Relaxed surfaces of Ti5TaC5 (C2/m)

Miller indices refer to the conventional cell with roughly a = 9.8 Å, b = 4.4 Å, c = 6.2 Å, beta = 108.5°. A slab's termination, or an adsorbate's site, needn't be the most stable one. Unless it was free, the lattice is the bulk crystal's, which may come from another functional.

A (010) slab (25 C, 5 Ta and 25 Ti atoms), relaxed in r2SCAN:
55
Lattice="6.1585 0 0 -3.0745 9.2318 0 0 0 23.5984" pbc="T T F"
C 4.637 1.537 7.439
C 1.534 1.568 7.373
C -1.537 4.616 7.367
C -1.553 7.695 7.439
C 1.55 7.664 7.373
Ti 0 0 7.452
Ti 3.165 3.003 7.525
Ti -0.081 6.228 7.525
Ta 3.079 0 7.577
Ti -0.059 2.97 7.56
Ti 3.143 6.262 7.56
C 3.079 0 9.598
C 0.018 3.05 9.604
C 3.069 3.072 9.61
Ti 1.542 4.616 9.626
C 0.015 6.16 9.61
C 3.066 6.182 9.604
Ti 1.588 1.642 9.662
Ti 4.574 1.581 9.664
Ta -1.537 4.616 9.653
Ti 1.496 7.59 9.662
Ti -1.49 7.651 9.664
Ti 0 0 11.799
Ta 3.079 0 11.799
C 4.638 1.549 11.799
C 1.529 1.57 11.799
Ti -0.043 2.98 11.799
Ti 3.144 3.023 11.799
C -1.537 4.616 11.799
Ti -0.06 6.209 11.799
Ti 3.127 6.252 11.799
C -1.554 7.683 11.799
C 1.555 7.662 11.799
Ti 1.588 1.642 13.936
Ti 4.574 1.581 13.934
Ta -1.537 4.616 13.945
Ti 1.496 7.59 13.936
Ti -1.49 7.651 13.934
C 3.079 0 14
C 0.018 3.05 13.994
C 3.069 3.072 13.988
Ti 1.542 4.616 13.973
C 0.015 6.16 13.988
C 3.066 6.182 13.994
Ta 3.079 0 16.021
Ti -0.059 2.97 16.038
Ti 3.143 6.262 16.038
Ti 0 0 16.147
Ti 3.165 3.003 16.074
Ti -0.081 6.228 16.074
C 4.637 1.537 16.16
C 1.534 1.568 16.226
C -1.537 4.616 16.231
C -1.553 7.695 16.16
C 1.55 7.664 16.226

A (20-1) slab (15 C, 3 Ta and 15 Ti atoms), relaxed in r2SCAN with the first 11 atoms held:
33
Lattice="4.3492 0 0 2.1746 6.5283 0 0 0 25.9181" pbc="T T F"
Ti 4.349 0.079 11.843
Ti 2.175 2.103 11.806
C 4.349 2.188 11.844
Ti 4.349 4.355 11.824
C 4.349 6.522 11.804
Ti 4.349 2.219 13.89
Ta 2.175 0.004 14.002
C 4.349 0.004 14.002
C 2.175 2.207 14.012
C 4.349 4.33 13.991
Ti 2.175 4.318 14.114
C 4.349 2.153 7.383
C 2.175 4.394 7.416
Ti 4.349 0.006 7.604
Ti 2.175 2.284 7.566
Ti 4.349 4.246 7.551
C 2.175 2.182 9.637
Ti 2.175 4.379 9.581
C 4.349 4.376 9.647
C 2.175 6.511 9.631
Ta 4.349 2.192 9.677
Ti 4.349 6.491 9.757
C 2.175 0.016 16.204
Ti 2.175 2.156 16.155
C 2.175 4.33 16.19
Ti 4.349 4.435 16.161
Ti 2.175 6.483 16.153
Ta 2.175 4.325 18.247
Ti 2.175 0.026 18.256
C 4.349 0.024 18.39
C 2.175 2.163 18.405
Ti 4.349 2.157 18.383
C 4.349 4.335 18.402
